Relaxed crystal structures

Ti7Sn4 (Pm), relaxed in r2SCAN:
{"group": "Pm", "cell": {"a": 5.67, "b": 4.691, "c": 8.08, "beta": 90.26}, "sites": [["Ti", "1a", 0, 0, 0], ["Ti", "1a", 0.226, 0, 0.3368], ["Ti", "1a", 0.4637, 0, 0.0009], ["Ti", "1a", 0.7482, 0, 0.6608], ["Ti", "1b", 0.2131, 0.5, 0.831], ["Ti", "1b", 0.477, 0.5, 0.5045], ["Ti", "1b", 0.9911, 0.5, 0.5058], ["Sn", "1a", 0.246, 0, 0.6683], ["Sn", "1a", 0.7271, 0, 0.3119], ["Sn", "1b", 0.2314, 0.5, 0.1688], ["Sn", "1b", 0.7201, 0.5, 0.864]]}

Ti2Ni3Cu3 (Pmm2), relaxed in revTPSS:
{"group": "Pmm2", "cell": {"a": 5.021, "b": 4.223, "c": 4.464}, "sites": [["Ti", "1a", 0, 0, 0.6667], ["Cu", "1c", 0.5, 0, 0.7129], ["Ni", "2e", 0.2497, 0, 0.1938], ["Ti", "1d", 0.5, 0.5, 0.3708], ["Ni", "1b", 0, 0.5, 0.3651], ["Cu", "2f", 0.2453, 0.5, 0.8772]]}

Ti2Ni3Cu3 (R32), relaxed in revTPSS:
{"group": "R32", "cell": {"a": 6.761, "c": 7.299}, "sites": [["Ti", "6c", 0, 0, 0.2264], ["Ni", "9d", 0.2965, 0, 0], ["Cu", "9e", 0.7397, 0, 0.5]]}
